Relaxed structures from a DFT study of an O vacancy in a stack of amorphous HfO2 between TaN(001) electrodes with 4.8 more O per nm²

They can include metastable forms and reference structures, such as a clean host or a free molecule. Learned potentials proposed many of the starting structures, and made any amorphous part.

A periodic cell (Hf57N65O125Ta65), relaxed in HSE06:
312
Lattice="11.2093 0 0 0 11.2093 0 -0.2153 0.2225 28.7962" pbc="T T T"
Ta 10.79 0.104 0.019
Ta 3.704 1.13 0.066
N 5.858 1.319 0.084
Ta 7.89 1.888 0.092
Ta 1.091 2.696 0.081
Ta 5.571 3.609 0.093
Ta 9.776 4.214 0.125
N 5.15 5.731 0.1
Ta 7.312 6.262 0.139
Ta 2.026 9.744 0.1
N 4.178 10.147 0.109
N 8.384 10.8 0.127
N 3.329 3.207 0.168
N 0.634 4.829 0.189
N 6.879 8.309 0.223
N 11.102 9.194 0.18
N 9.387 6.532 0.251
N 2.367 7.635 0.262
N 2.928 5.414 1.524
Ta 1.659 0.528 1.989
Ta 7.633 3.889 2.035
N 6.28 10.334 2.017
N 3.742 1.224 2.147
Ta 10.324 2.327 2.051
N 0.268 7.021 2.058
N 4.616 7.943 2.115
N 9.012 8.75 2.057
N 10.623 0.104 2.275
Ta 5.939 1.299 2.34
N 8.157 1.746 2.273
N 1.228 2.751 2.3
Ta 3.252 3.448 2.286
N 5.472 3.527 2.302
Ta 0.924 4.981 2.305
Ta 4.913 5.71 2.35
N 7.101 5.999 2.277
Ta 6.863 8.221 2.344
N 2.115 9.533 2.281
Ta 4.159 10.224 2.275
Ta 8.353 10.759 2.296
N 9.835 4.461 2.372
Ta 9.248 6.639 2.359
Ta 2.475 7.314 2.366
Ta 11.189 9.165 2.386
N 1.716 0.64 4.189
Ta 3.847 0.891 4.247
N 10.163 2.183 4.283
N 7.57 4.01 4.328
Ta 0.299 7.111 4.312
Ta 4.61 7.784 4.32
Ta 7.975 1.837 4.449
Ta 7.288 6.271 4.377
Ta 8.841 8.742 4.384
Ta 6.4 10.585 4.355
N 8.62 10.94 4.442
Ta 10.813 0.128 4.51
Ta 1.089 2.662 4.516
N 3.244 3.077 4.465
Ta 5.347 3.714 4.493
N 0.7 4.897 4.492
Ta 2.904 5.333 4.484
N 2.428 7.577 4.543
Ta 1.87 9.727 4.458
N 4.169 9.977 4.522
N 5.838 1.562 4.588
Ta 9.779 4.367 4.636
N 9.436 6.563 4.576
N 6.687 8.41 4.639
N 10.948 9.17 4.648
N 5.128 5.792 4.679
N 3.594 0.973 6.448
Ta 1.492 0.632 6.483
Ta 10.162 2.474 6.536
N 6.339 10.6 6.531
N 7.994 1.79 6.611
Ta 7.771 3.997 6.612
N 0.359 7.016 6.64
N 4.574 8.002 6.578
N 8.867 8.755 6.636
N 2.081 9.639 6.644
Ta 8.475 10.765 6.608
N 10.533 0.216 6.702
N 1.182 2.76 6.737
Ta 3.445 3.1 6.665
N 5.607 3.711 6.694
Ta 0.614 4.797 6.671
N 2.8 5.282 6.677
N 7.183 6.205 6.658
Ta 2.572 7.45 6.684
Ta 5.698 1.497 6.763
Ta 9.34 6.774 6.794
Ta 4.244 10.169 6.833
Ta 6.641 8.365 6.866
Ta 11.083 9.181 6.899
N 9.779 4.625 6.957
Ta 4.98 5.822 6.952
N 1.612 0.61 8.664
Ta 8.143 2.148 8.734
N 10.222 2.353 8.652
N 8.492 10.895 8.739
Ta 3.813 0.937 8.755
N 3.132 3.08 8.778
N 7.681 4.151 8.798
N 0.729 4.925 8.766
N 2.432 7.465 8.801
Ta 6.383 10.363 8.767
Ta 10.651 11.257 8.824
N 6.006 1.491 8.918
Ta 5.239 3.708 8.88
Ta 2.927 5.233 8.935
Ta 7.393 6.217 8.882
Ta 0.236 7.211 8.888
Ta 4.566 7.81 8.879
Ta 1.827 9.666 8.886
N 9.394 6.713 8.965
N 4.095 9.95 8.991
N 7.002 8.346 9.051
N 5.107 5.772 9.246
N 10.813 9.215 9.178
Ta 9.886 4.469 9.327
Ta 0.986 2.571 9.392
Ta 8.844 9.003 9.885
O 11.092 0.902 10.546
O 8 2.23 10.765
O 11.089 3.533 10.783
O 6.166 10.581 10.752
O 4.043 0.791 10.873
O 5.161 3.426 10.855
O 2.723 5.004 10.88
O 7.196 5.901 10.892
O 2.125 9.621 10.899
O 0.648 7.098 10.965
O 4.636 7.872 11.01
O 1.92 2.232 11.063
O 9.706 5.294 11.108
Hf 6.065 1.381 11.181
O 9.042 10.356 11.218
Hf 5.293 5.967 11.523
O 8.61 8.026 11.547
Hf 4.193 9.907 11.47
Hf 0.681 5.225 11.91
Hf 3.45 3.06 12.194
Hf 0.743 0.922 12.33
Hf 8.593 6.199 12.511
Hf 1.248 8.481 12.46
Hf 8.759 2.557 12.63
O 0.173 10.229 12.711
O 7.457 1.075 12.871
O 5.119 2.087 12.975
O 4.376 4.863 12.996
Hf 9.319 9.559 12.994
O 7.798 4.283 13.056
O 6.495 6.686 13.087
O 5.223 10.482 13.083
O 1.883 4.051 13.169
O 10.433 7.898 13.244
O 3.044 9.134 13.229
O 2.478 1.33 13.329
O 10.51 1.847 13.321
O 1.621 6.576 13.339
O 10.52 5.338 13.479
Hf 5.902 0.671 14.146
O 7.68 9.037 14.222
Hf 2.993 5.233 14.485
O 4.218 7.01 14.653
O 9.535 10.773 14.672
O 8.564 2.644 14.778
O 8.512 6.237 14.843
Hf 6.248 7.618 14.817
Hf 11.065 6.732 14.87
O 1.142 8.544 14.926
O 3.384 3.244 15.122
Hf 7.458 4.352 15.089
O 0.638 0.539 15.308
Hf 2.53 1.274 15.32
Hf 3.218 8.622 15.282
O 4.434 0.716 15.585
Hf 9.978 1.474 15.602
O 5.116 9.266 15.715
O 7.002 0.163 15.798
O 1.582 6.043 15.834
O 9.948 8.32 15.916
O 6.208 3.122 16.104
O 6.276 5.924 16.066
Hf 8.299 9.81 16.087
Hf 0.289 9.88 16.154
O 11.082 2.971 16.373
O 2.483 10.328 16.484
O 7.278 8.105 16.65
O 3.735 5.169 16.802
O 8.415 4.433 16.935
O 10.547 5.848 16.92
Hf 8.618 6.596 16.919
Hf 4.344 3.271 16.969
Hf 5.416 10.8 17.092
O 9.846 10.826 17.08
O 2.661 2.077 17.187
O 3.404 7.677 17.226
O 8.968 1.863 17.552
Hf 10.304 4.002 17.8
Hf 2.063 6.223 17.816
O 5.369 1.593 17.903
Hf 5.195 6.448 17.85
O 0.726 9.016 17.944
O 7.127 10.185 17.965
O 0.802 0.584 18.119
Hf 7.214 2.731 18.081
O 9.319 7.838 18.404
O 5.704 4.325 18.484
O 1.268 4.406 18.636
O 7.309 6.375 18.68
Hf 2.209 10.369 18.703
Hf 1.701 2.34 18.878
O 4.367 10.6 18.858
Hf 10.143 0.416 18.981
O 10.866 2.481 19.204
O 3.636 3.09 19.229
O 3.696 5.973 19.176
O 5.509 8.115 19.162
Hf 7.534 8.589 19.213
O 8.446 3.717 19.396
O 0.905 6.902 19.495
Hf 10.777 8.486 19.609
O 9.154 9.968 19.709
O 6.834 1.492 19.799
Hf 4.701 1.331 19.894
O 2.626 0.872 19.971
O 0.467 10.337 20.088
O 10.256 5.054 20.188
O 2.672 9.116 20.224
Hf 4.491 4.535 20.364
Hf 8.078 5.487 20.409
O 9.281 1.237 20.713
O 8.427 7.415 20.807
Hf 4.644 9.138 20.797
Hf 9.944 3.108 20.922
Hf 1.071 5.539 21.016
O 6.921 9.441 21.098
O 6.289 4.984 21.289
Hf 7.535 0.303 21.356
O 5.24 11.268 21.423
O 4.894 2.765 21.462
O 0.627 3.066 21.633
O 2.972 4.99 21.612
O 4.631 7.46 21.805
O 10.848 8.502 21.756
Hf 1.459 9.727 21.918
O 8.557 4.134 22.111
O 1.815 7.23 22.138
O 3.388 10.014 22.433
Hf 8.485 8.559 22.527
O 8.915 10.54 22.65
O 0.482 0.239 22.669
O 7.184 1.666 22.715
O 0.025 5.433 22.684
Hf 6.259 3.5 22.88
Hf 3.622 6.454 23.143
O 9.275 6.826 23.17
Hf 4.394 0.258 23.4
Hf 1.045 2.292 23.486
Hf 0.179 7.36 23.53
O 4.742 4.718 23.841
Hf 9.427 4.861 23.841
O 2.772 1.33 24.005
O 1.207 9.204 24.002
O 6.2 10.814 24.033
O 7.284 8.285 24.129
Hf 10.392 10.778 24.1
O 5.243 2.116 24.318
O 10.65 3.286 24.417
O 2.066 3.788 24.399
O 9.898 8.835 24.36
O 4.428 7.93 24.506
O 7.518 3.355 24.564
O 2.016 6.692 24.592
O 9.082 0.96 24.749
O 7.918 5.666 24.832
Hf 7.11 1.298 25.029
O 0.49 1.008 25.108
O 10.608 6.13 25.095
O 3.738 10.394 25.099
Hf 3.927 3.446 25.419
Hf 6.022 9.3 25.387
Hf 8.717 7.442 25.518
Hf 2.77 8.392 25.533
Hf 0.956 4.893 25.804
Hf 2.275 0.387 25.947
Hf 10.056 2.156 26.311
Hf 7.424 4.429 26.413
O 7.838 9.025 26.539
O 6.326 11.168 26.543
O 2.87 4.785 26.557
O 3.485 1.751 26.684
O 5.43 3.844 26.743
O 9.478 4.265 26.724
O 7.861 2.196 26.774
O 0.658 3.142 26.818
O 1.887 9.796 26.817
O 10.236 0.214 26.939
O 7.314 6.452 26.962
O 3.521 7.283 27.039
O 1.031 6.565 27.084
O 10.004 7.986 27.065
O 5.153 9.058 27.158
Ta 2.667 5.901 28.282
N 1.434 0.862 28.435
Ta 8.739 8.952 28.404
Ta 6.07 10.537 28.41
N 9.884 2.344 28.615
N 7.43 4.303 28.618
Ta -0.053 7.315 28.609
Ta 4.367 8.067 28.735

A periodic cell (Hf57N65O125Ta65, net moment 1 μB), relaxed in HSE06:
312
Lattice="11.2093 0 0 0 11.2093 0 -0.2153 0.2225 28.7962" pbc="T T T"
Ta 10.799 0.12 0.022
Ta 3.666 1.133 0.044
N 5.858 1.334 0.079
Ta 7.896 1.897 0.088
Ta 1.102 2.724 0.103
Ta 5.56 3.629 0.081
Ta 9.758 4.236 0.139
N 5.152 5.745 0.1
Ta 7.31 6.268 0.116
Ta 2.032 9.764 0.081
N 4.184 10.167 0.111
N 8.374 10.809 0.119
N 3.326 3.223 0.164
N 0.628 4.846 0.215
N 6.873 8.329 0.215
N 11.104 9.209 0.176
N 9.385 6.551 0.255
N 2.359 7.643 0.251
N 2.929 5.422 1.52
Ta 1.676 0.536 2.009
Ta 7.634 3.905 2.041
N 9.019 8.758 2.046
N 6.262 10.369 2.042
N 3.758 1.244 2.135
Ta 10.318 2.356 2.078
N 0.273 7.036 2.054
N 4.615 7.96 2.103
N 10.629 0.119 2.281
Ta 5.946 1.328 2.332
N 8.158 1.751 2.265
N 1.229 2.756 2.321
Ta 3.251 3.46 2.285
N 5.47 3.552 2.297
Ta 0.917 4.989 2.314
N 7.109 6.053 2.283
Ta 6.865 8.29 2.34
N 2.096 9.53 2.269
Ta 4.13 10.233 2.277
Ta 8.361 10.756 2.274
N 9.834 4.485 2.397
Ta 4.914 5.733 2.357
Ta 9.271 6.655 2.374
Ta 2.474 7.318 2.355
Ta 11.181 9.175 2.383
N 1.698 0.656 4.207
Ta 3.824 0.89 4.245
N 10.138 2.193 4.301
N 7.561 3.996 4.317
Ta 0.289 7.113 4.306
Ta 4.584 7.777 4.317
Ta 7.941 1.798 4.434
Ta 7.31 6.254 4.416
Ta 8.837 8.698 4.37
Ta 6.384 10.6 4.363
N 8.616 10.902 4.423
Ta 10.802 0.131 4.522
Ta 1.079 2.68 4.525
N 3.236 3.087 4.475
Ta 5.336 3.717 4.5
N 0.689 4.912 4.503
Ta 2.902 5.344 4.49
N 2.413 7.585 4.532
Ta 1.874 9.736 4.451
N 4.166 9.978 4.524
N 5.802 1.563 4.581
Ta 9.759 4.389 4.644
N 9.457 6.559 4.599
N 6.664 8.406 4.623
N 10.947 9.175 4.645
N 5.133 5.793 4.674
Ta 1.485 0.638 6.496
N 3.591 0.967 6.452
Ta 10.156 2.477 6.55
N 6.327 10.606 6.538
N 7.984 1.797 6.617
Ta 7.781 4.003 6.583
N 0.345 7.013 6.641
N 4.553 7.986 6.575
N 8.866 8.76 6.623
N 2.079 9.662 6.635
Ta 8.451 10.774 6.606
N 10.523 0.211 6.717
Ta 3.439 3.1 6.675
N 5.609 3.715 6.693
Ta 0.634 4.785 6.68
N 2.802 5.299 6.675
N 7.182 6.196 6.666
Ta 2.521 7.49 6.688
Ta 5.687 1.512 6.768
N 1.18 2.752 6.763
Ta 9.343 6.775 6.808
Ta 4.244 10.153 6.83
Ta 6.632 8.365 6.857
Ta 11.093 9.183 6.901
N 9.79 4.627 6.97
Ta 4.969 5.809 6.957
N 1.613 0.601 8.672
N 10.221 2.351 8.664
N 8.484 10.887 8.733
Ta 3.813 0.924 8.76
Ta 8.14 2.131 8.751
N 3.128 3.081 8.789
N 7.682 4.133 8.776
N 0.726 4.943 8.772
N 2.427 7.458 8.81
Ta 6.383 10.36 8.769
Ta 10.633 11.256 8.843
N 5.997 1.487 8.924
Ta 5.235 3.702 8.884
Ta 2.919 5.245 8.943
Ta 7.376 6.215 8.887
Ta 0.238 7.211 8.903
Ta 4.553 7.798 8.879
Ta 1.831 9.66 8.886
N 9.383 6.723 8.977
N 7.001 8.344 9.041
N 4.093 9.94 8.988
N 5.106 5.765 9.236
N 10.82 9.219 9.173
Ta 9.884 4.465 9.335
Ta 0.992 2.553 9.409
Ta 8.853 8.955 9.879
O 11.113 0.912 10.55
O 6.17 10.565 10.747
O 7.991 2.21 10.76
O 11.104 3.542 10.783
O 4.039 0.768 10.87
O 5.152 3.435 10.861
O 2.758 5.031 10.891
O 7.174 5.881 10.883
O 2.125 9.614 10.897
O 0.639 7.097 10.97
O 4.629 7.858 10.999
O 1.932 2.236 11.079
O 9.684 5.276 11.113
Hf 6.044 1.363 11.197
O 9.073 10.331 11.19
Hf 5.262 5.939 11.524
O 8.597 8.008 11.542
Hf 4.187 9.891 11.477
Hf 0.664 5.233 11.936
Hf 3.44 3.072 12.23
Hf 0.748 0.937 12.357
Hf 8.561 6.185 12.518
Hf 1.252 8.49 12.472
Hf 8.737 2.547 12.641
O 0.183 10.245 12.714
O 7.434 1.066 12.863
O 5.112 2.108 12.981
O 4.37 4.857 13.027
Hf 9.319 9.561 12.987
O 7.777 4.275 13.052
O 6.466 6.681 13.067
O 5.212 10.527 13.067
O 1.871 4.065 13.182
O 10.444 7.918 13.238
O 3.063 9.124 13.219
O 10.499 1.864 13.316
O 1.611 6.579 13.347
O 2.467 1.352 13.369
O 10.497 5.359 13.484
Hf 5.881 0.696 14.165
O 7.679 9.024 14.205
Hf 2.989 5.241 14.52
O 9.493 10.799 14.633
O 4.218 7.009 14.658
O 8.526 2.626 14.769
O 8.449 6.253 14.823
Hf 6.258 7.606 14.811
Hf 11.069 6.754 14.875
O 1.157 8.563 14.907
Hf 7.427 4.341 15.092
O 3.351 3.25 15.155
O 0.618 0.532 15.309
Hf 3.232 8.624 15.296
Hf 2.501 1.288 15.379
O 4.416 0.724 15.601
Hf 9.953 1.463 15.599
O 5.126 9.277 15.7
O 7 0.168 15.791
O 1.583 6.084 15.846
O 9.961 8.34 15.888
O 6.174 3.124 16.096
O 6.266 5.925 16.076
Hf 8.298 9.812 16.068
Hf 0.301 9.871 16.163
O 11.057 2.975 16.327
O 2.479 10.337 16.491
O 7.282 8.109 16.641
O 3.731 5.181 16.799
O 8.403 4.418 16.914
O 10.519 5.842 16.875
Hf 8.598 6.58 16.915
Hf 4.319 3.275 17.003
O 9.853 10.83 17.049
Hf 5.425 10.806 17.096
O 3.425 7.692 17.226
O 2.643 2.082 17.251
O 8.963 1.855 17.541
Hf 10.317 3.985 17.781
Hf 2.069 6.237 17.834
O 5.375 1.599 17.905
Hf 5.2 6.454 17.854
O 0.742 8.996 17.939
O 7.142 10.191 17.954
Hf 7.22 2.75 18.085
O 0.81 0.593 18.159
O 9.334 7.833 18.37
O 5.701 4.332 18.478
O 1.255 4.41 18.581
O 7.317 6.377 18.672
Hf 2.22 10.371 18.709
O 4.383 10.606 18.855
Hf 10.135 0.425 18.961
Hf 1.69 2.351 18.997
O 10.853 2.482 19.189
O 3.696 5.975 19.179
O 5.526 8.119 19.156
Hf 7.553 8.585 19.197
O 3.644 3.098 19.257
O 8.46 3.741 19.376
O 0.91 6.879 19.501
Hf 10.782 8.467 19.609
O 9.18 9.959 19.687
O 6.843 1.518 19.796
Hf 4.712 1.34 19.891
O 2.655 0.847 20.006
O 0.493 10.301 20.082
O 2.705 9.102 20.21
O 10.271 5.056 20.253
Hf 4.521 4.547 20.371
Hf 8.124 5.471 20.412
O 9.286 1.243 20.679
O 8.481 7.426 20.773
Hf 4.673 9.15 20.793
Hf 10.029 3.088 20.989
Hf 1.099 5.473 21.008
O 6.952 9.448 21.082
Hf 7.549 0.323 21.342
O 6.3 5.011 21.283
O 0.912 3.162 21.358
O 5.271 11.276 21.41
O 4.926 2.776 21.469
O 3.043 5.03 21.638
O 4.665 7.485 21.82
O 10.86 8.51 21.761
Hf 1.493 9.721 21.896
O 8.517 4.151 22.096
O 1.829 7.222 22.134
O 3.424 10.014 22.414
Hf 8.53 8.565 22.492
O 0.525 0.232 22.617
O 8.925 10.559 22.622
O 7.19 1.669 22.721
O 0.082 5.37 22.707
Hf 6.299 3.522 22.86
Hf 3.639 6.466 23.129
O 9.316 6.82 23.138
Hf 4.405 0.291 23.363
Hf 0.992 2.374 23.37
Hf 0.215 7.363 23.517
Hf 9.462 4.842 23.79
O 2.739 1.327 23.905
O 4.781 4.737 23.856
O 1.249 9.205 24
O 6.211 10.821 24.03
Hf 10.401 10.826 24.031
O 7.323 8.289 24.104
O 5.247 2.127 24.325
O 9.927 8.862 24.332
O 2.095 3.791 24.359
O 4.468 7.961 24.52
O 7.541 3.357 24.565
O 10.759 3.438 24.59
O 2.047 6.711 24.596
O 9.094 0.984 24.753
O 7.975 5.663 24.83
O 0.469 1.073 25.038
Hf 7.122 1.305 25.015
O 10.621 6.164 25.083
O 3.747 10.428 25.058
Hf 3.941 3.477 25.389
Hf 6.038 9.29 25.352
Hf 8.763 7.45 25.477
Hf 2.791 8.431 25.51
Hf 2.268 0.419 25.831
Hf 0.944 4.866 25.754
Hf 10.078 2.193 26.31
Hf 7.442 4.437 26.398
O 2.865 4.781 26.549
O 7.854 9.022 26.528
O 6.332 11.177 26.54
O 3.442 1.753 26.66
O 7.873 2.21 26.779
O 5.436 3.86 26.751
O 9.478 4.293 26.788
O 1.903 9.851 26.794
O 10.28 0.258 26.947
O 0.679 3.154 26.87
O 7.308 6.458 26.956
O 3.506 7.292 27.036
O 1.015 6.533 27.09
O 10.015 7.992 27.06
O 5.144 9.076 27.136
Ta 2.654 5.898 28.262
Ta 8.736 8.948 28.383
Ta 6.061 10.556 28.377
N 1.405 0.887 28.484
N 9.886 2.363 28.642
N 7.417 4.305 28.619
Ta -0.043 7.316 28.597
Ta 4.366 8.076 28.715

A periodic cell (Hf57N65O125Ta65, net moment 1 μB), relaxed in HSE06:
312
Lattice="11.2093 0 0 0 11.2093 0 -0.2153 0.2225 28.7962" pbc="T T T"
Ta 10.781 0.134 0.038
Ta 3.657 1.139 0.073
N 5.836 1.347 0.08
Ta 7.879 1.899 0.095
Ta 1.063 2.723 0.121
Ta 5.54 3.644 0.102
Ta 9.763 4.237 0.144
N 5.106 5.741 0.107
Ta 7.255 6.208 0.1
Ta 2.001 9.761 0.101
N 4.154 10.174 0.118
N 8.352 10.804 0.117
N 3.303 3.218 0.181
N 0.606 4.843 0.224
N 6.858 8.304 0.22
N 11.068 9.218 0.17
N 9.327 6.548 0.278
N 2.332 7.636 0.25
N 2.881 5.418 1.53
N 0.224 7.031 2.027
N 6.207 10.389 2.037
Ta 1.645 0.509 2.071
Ta 10.287 2.347 2.079
Ta 7.586 3.935 2.057
N 4.585 7.97 2.121
N 9 8.747 2.052
N 3.735 1.252 2.152
N 10.607 0.096 2.318
Ta 5.931 1.329 2.339
N 8.123 1.761 2.259
Ta 3.204 3.464 2.292
N 5.425 3.556 2.316
Ta 0.87 4.997 2.342
N 7.068 6.104 2.299
Ta 6.847 8.347 2.339
N 2.04 9.503 2.29
Ta 4.065 10.232 2.277
Ta 8.333 10.754 2.263
N 1.185 2.751 2.369
N 9.792 4.476 2.405
Ta 4.864 5.741 2.379
Ta 9.232 6.634 2.405
Ta 2.43 7.323 2.357
Ta 11.142 9.14 2.358
N 1.618 0.616 4.288
Ta 3.755 0.875 4.264
N 10.134 2.211 4.304
N 7.525 3.977 4.324
Ta 0.362 7.066 4.282
Ta 4.529 7.757 4.329
Ta 7.916 1.788 4.426
Ta 8.788 8.634 4.37
Ta 6.364 10.598 4.364
N 8.588 10.864 4.396
N 3.208 3.075 4.49
Ta 5.278 3.707 4.508
Ta 2.885 5.339 4.511
Ta 7.327 6.21 4.465
N 10.928 9.128 4.547
Ta 1.869 9.7 4.478
N 4.157 9.97 4.527
Ta 10.719 0.119 4.614
N 5.755 1.548 4.575
Ta 1.088 2.679 4.611
N 0.671 4.893 4.563
N 9.51 6.553 4.579
N 2.429 7.576 4.597
N 6.608 8.369 4.589
Ta 9.727 4.392 4.667
N 5.112 5.788 4.669
N 3.564 0.941 6.475
N 6.322 10.595 6.54
Ta 1.434 0.702 6.582
N 7.949 1.784 6.601
Ta 10.138 2.447 6.58
Ta 7.764 3.997 6.579
N 0.297 7.048 6.631
N 4.477 7.949 6.578
N 8.833 8.745 6.611
N 2.014 9.768 6.61
Ta 8.485 10.793 6.577
Ta 3.412 3.09 6.693
N 5.587 3.692 6.676
Ta 0.642 4.753 6.707
N 2.808 5.33 6.725
N 7.197 6.191 6.665
Ta 9.371 6.771 6.735
Ta 11.031 9.293 6.716
Ta 5.668 1.491 6.769
Ta 2.366 7.61 6.838
Ta 6.59 8.375 6.834
Ta 4.212 10.119 6.806
N 10.508 0.263 6.888
N 1.145 2.765 6.914
N 9.787 4.623 7.013
Ta 4.996 5.804 6.97
N 1.613 0.525 8.701
Ta 8.095 2.131 8.735
N 10.173 2.337 8.703
N 8.419 10.812 8.698
Ta 3.809 0.968 8.781
N 3.128 3.054 8.827
N 7.644 4.117 8.772
N 0.699 5.097 8.79
Ta 2.008 9.513 8.837
Ta 6.342 10.309 8.762
N 6 1.456 8.933
Ta 5.264 3.644 8.888
Ta 7.231 6.172 8.878
N 9.324 6.801 8.859
Ta 0.39 7.242 8.941
Ta 4.614 7.802 8.9
Ta 2.899 5.22 8.96
N 2.539 7.342 9.001
N 6.892 8.274 9.047
N 10.924 9.21 8.956
N 4.141 9.954 9.015
Ta 10.409 11.159 9.05
Ta 9.921 4.453 9.297
N 5.053 5.725 9.265
Ta 0.968 2.415 9.404
Ta 8.828 8.735 9.692
O -0.065 0.937 10.579
O 7.994 2.211 10.749
O 11.101 3.542 10.754
O 6.223 10.538 10.755
O 4.063 0.775 10.877
O 5.173 3.435 10.86
O 2.69 4.945 10.906
O 7.2 5.876 10.871
O 2.202 9.583 10.911
O 9.443 10.261 10.904
O 0.662 7.133 10.981
O 4.688 7.853 11.03
O 1.932 2.207 11.112
O 9.738 5.36 11.052
Hf 6.054 1.335 11.215
Hf 5.304 5.94 11.538
O 8.534 8.073 11.462
Hf 4.229 9.889 11.494
Hf 0.692 5.229 11.902
Hf 3.442 3.092 12.211
Hf 0.807 0.956 12.407
Hf 8.618 6.223 12.495
Hf 1.32 8.514 12.476
Hf 8.755 2.568 12.608
O 0.236 10.255 12.697
O 7.474 1.057 12.833
Hf 9.365 9.603 12.814
O 5.158 2.195 12.987
O 7.839 4.31 13.019
O 4.361 4.881 13.018
O 5.23 10.662 13.048
O 6.508 6.658 13.066
O 1.871 4.068 13.204
O 10.408 7.94 13.185
O 3.14 9.128 13.234
O 10.52 1.897 13.313
O 1.623 6.587 13.338
O 2.525 1.369 13.392
O 10.509 5.384 13.454
O 7.721 8.998 14.119
Hf 5.91 0.8 14.181
Hf 2.997 5.243 14.526
O 9.447 10.837 14.463
O 8.504 2.621 14.73
O 4.258 7.003 14.658
O 8.465 6.267 14.804
Hf -0.112 6.781 14.839
Hf 6.303 7.606 14.796
O 1.194 8.596 14.855
Hf 7.442 4.357 15.062
O 0.647 0.497 15.239
O 3.34 3.255 15.189
Hf 3.276 8.61 15.308
Hf 2.522 1.275 15.401
Hf 9.968 1.432 15.478
O 4.444 0.736 15.615
O 5.168 9.279 15.687
O 7.04 0.185 15.762
O 1.627 6.16 15.843
O 10.022 8.375 15.857
Hf 8.34 9.816 15.937
O 6.169 3.153 16.071
O 6.309 5.942 16.084
O 11.076 2.934 16.241
Hf 0.366 9.853 16.179
O 2.505 10.337 16.499
O 7.348 8.133 16.606
O 3.758 5.191 16.802
O 10.54 5.832 16.78
O 8.427 4.408 16.881
Hf 8.62 6.573 16.9
O 9.884 10.878 16.895
Hf 4.317 3.275 17.014
Hf 5.481 10.812 17.085
O 3.484 7.701 17.238
O 2.647 2.05 17.279
O 8.964 1.857 17.516
Hf 10.383 3.977 17.678
Hf 2.108 6.253 17.843
O 5.411 1.623 17.898
Hf 5.236 6.456 17.86
O 0.793 8.963 17.939
O 7.209 10.213 17.919
Hf 7.23 2.799 18.078
O 0.784 0.545 18.226
O 9.395 7.786 18.352
O 5.722 4.338 18.483
O 1.262 4.397 18.478
O 7.354 6.378 18.657
Hf 2.27 10.335 18.75
Hf 10.046 0.518 18.817
O 4.441 10.627 18.84
Hf 1.699 2.338 19.026
O 10.86 2.52 19.139
O 5.597 8.126 19.144
Hf 7.624 8.602 19.138
O 3.728 5.98 19.185
O 3.654 3.11 19.265
O 8.493 3.773 19.364
O 0.955 6.866 19.521
Hf 10.814 8.465 19.632
O 9.287 9.978 19.575
O 6.874 1.546 19.791
Hf 4.743 1.342 19.88
O 2.694 0.839 20.004
O 2.855 9.051 20.199
O 0.666 10.155 20.152
O 10.302 5.084 20.314
Hf 4.54 4.555 20.387
Hf 8.168 5.49 20.418
O 9.312 1.246 20.633
O 8.529 7.457 20.743
Hf 4.775 9.132 20.804
Hf 10.052 3.094 20.962
Hf 1.114 5.489 21.046
O 7.032 9.477 21.037
Hf 7.583 0.346 21.34
O 0.942 3.17 21.319
O 6.334 5.009 21.282
O 5.316 11.284 21.402
O 4.943 2.781 21.478
O 3.062 5.066 21.652
O 4.747 7.469 21.844
O 10.845 8.482 21.794
Hf 1.591 9.603 21.91
O 8.546 4.138 22.094
O 1.859 7.307 22.159
O 3.503 9.979 22.429
Hf 8.563 8.563 22.486
O 0.581 0.188 22.626
O 8.961 10.56 22.6
O 7.211 1.672 22.726
O 0.139 5.384 22.755
Hf 6.321 3.523 22.864
O 9.311 6.796 23.127
Hf 3.694 6.479 23.16
Hf 4.442 0.289 23.353
Hf 1.012 2.341 23.361
Hf 0.216 7.367 23.553
Hf 9.461 4.835 23.803
O 2.768 1.308 23.889
O 4.802 4.742 23.866
O 6.24 10.818 24.029
Hf 10.444 10.811 24.008
O 7.334 8.301 24.1
O 1.264 9.196 24.06
O 5.272 2.129 24.337
O 9.933 8.848 24.336
O 2.111 3.757 24.363
O 4.48 7.945 24.542
O 7.579 3.351 24.564
O 10.77 3.427 24.578
O 2.064 6.696 24.605
O 9.116 0.961 24.755
O 7.968 5.659 24.834
O 0.49 1.073 25.032
Hf 7.146 1.291 25.019
O 10.611 6.16 25.096
O 3.783 10.418 25.057
Hf 3.95 3.465 25.403
Hf 6.041 9.295 25.363
Hf 8.752 7.448 25.476
Hf 2.798 8.425 25.534
Hf 0.953 4.854 25.74
Hf 2.294 0.403 25.804
Hf 10.085 2.188 26.308
Hf 7.439 4.423 26.397
O 7.841 9.007 26.536
O 6.325 11.167 26.543
O 2.862 4.766 26.559
O 3.426 1.746 26.67
O 7.867 2.197 26.78
O 5.434 3.862 26.761
O 9.468 4.29 26.789
O 1.913 9.866 26.805
O 0.669 3.157 26.881
O 10.303 0.27 26.96
O 7.271 6.444 26.956
O 1.004 6.508 27.092
O 3.493 7.278 27.056
O 9.989 7.962 27.077
O 5.122 9.073 27.142
Ta 2.626 5.884 28.273
Ta 8.721 8.931 28.394
Ta 6.031 10.546 28.388
N 1.398 0.896 28.554
N 9.862 2.37 28.638
N 7.421 4.284 28.619
Ta -0.052 7.303 28.613
Ta 4.354 8.079 28.732
